Relaxed structures from a DFT study of rutile TiO2 with 2 Al for Ti and 1 O vacancy in 8 formula units; lowest arrangement found, (001) film clamped to the lattice of RuO2

They can include metastable forms, forms that only their symmetry keeps from distorting, and reference structures, such as a clean host or a free molecule. Many lattices were held, and may come from another functional. Learned potentials proposed many of the starting structures, and made any amorphous part.

A crystal, started in the rutile structure (Al2Ti6O15), relaxed in PBEsol while clamped as a (001) film:
{"group": "Cm", "cell": {"a": 13.513, "b": 6.211, "c": 6.422, "beta": 117.89}, "sites": [["Al", "2a", 0.3662, 0.5, 0.3655], ["Al", "2a", 0.3949, 0, 0.9157], ["O", "2a", 0.0001, 0.5, 0.8083], ["O", "2a", 0.0055, 0.5, 0.2122], ["O", "2a", 0.2508, 0.5, 0.0532], ["O", "2a", 0.2517, 0.5, 0.4502], ["O", "2a", 0.2543, 0, 0.9025], ["O", "2a", 0.4875, 0.5, 0.6858], ["O", "2a", 0.4919, 0.5, 0.3001], ["O", "4b", 0.1257, 0.2987, 0.6228], ["O", "4b", 0.1293, 0.1905, 0.1255], ["O", "4b", 0.3681, 0.1961, 0.3691], ["O", "4b", 0.3766, 0.2958, 0.8723], ["Ti", "2a", 0.0995, 0, 0.6191], ["Ti", "2a", 0.1305, 0.5, 0.1585], ["Ti", "2a", 0.2508, 0.5, 0.7646], ["Ti", "2a", 0.2516, 0, 0.1816], ["Ti", "2a", 0.494, 0, 0.5179], ["Ti", "2a", 0.4958, 0.5, 0.0094]]}

A crystal, started in the rutile structure (Al2Ti6O15), relaxed in r2SCAN+rVV10 while clamped as a (001) film:
{"group": "Cm", "cell": {"a": 13.498, "b": 6.222, "c": 6.411, "beta": 117.82}, "sites": [["Al", "2a", 0.3662, 0.5, 0.3661], ["Al", "2a", 0.3946, 0, 0.9149], ["O", "2a", 0.0045, 0.5, 0.2106], ["O", "2a", 0.2512, 0.5, 0.0541], ["O", "2a", 0.2519, 0.5, 0.4499], ["O", "2a", 0.2547, 0, 0.904], ["O", "2a", 0.4881, 0.5, 0.6857], ["O", "2a", 0.4909, 0.5, 0.2994], ["O", "2a", 0.5, 0, 0.8086], ["O", "4b", 0.1257, 0.2985, 0.6221], ["O", "4b", 0.1292, 0.1904, 0.1271], ["O", "4b", 0.3681, 0.1966, 0.3704], ["O", "4b", 0.3764, 0.295, 0.8717], ["Ti", "2a", 0.1001, 0, 0.6182], ["Ti", "2a", 0.1304, 0.5, 0.1567], ["Ti", "2a", 0.2513, 0.5, 0.7635], ["Ti", "2a", 0.2519, 0, 0.1836], ["Ti", "2a", 0.4941, 0, 0.517], ["Ti", "2a", 0.4957, 0.5, 0.0093]]}

A crystal, started in the rutile structure (Al2Ti6O15), relaxed in LDA while clamped as a (001) film:
{"group": "Cm", "cell": {"a": 13.403, "b": 6.173, "c": 6.358, "beta": 117.88}, "sites": [["Al", "2a", 0.3661, 0.5, 0.366], ["Al", "2a", 0.3946, 0, 0.9147], ["O", "2a", 0.001, 0.5, 0.8098], ["O", "2a", 0.0054, 0.5, 0.2127], ["O", "2a", 0.2504, 0.5, 0.0531], ["O", "2a", 0.2515, 0.5, 0.4506], ["O", "2a", 0.2541, 0, 0.9024], ["O", "2a", 0.4872, 0.5, 0.6867], ["O", "2a", 0.4914, 0.5, 0.3001], ["O", "4b", 0.1256, 0.2985, 0.6226], ["O", "4b", 0.1292, 0.1904, 0.1265], ["O", "4b", 0.3681, 0.1964, 0.37], ["O", "4b", 0.3764, 0.2954, 0.8721], ["Ti", "2a", 0.0998, 0, 0.6198], ["Ti", "2a", 0.1302, 0.5, 0.1546], ["Ti", "2a", 0.2513, 0.5, 0.7622], ["Ti", "2a", 0.2518, 0, 0.1832], ["Ti", "2a", 0.4947, 0, 0.5161], ["Ti", "2a", 0.4963, 0.5, 0.0098]]}
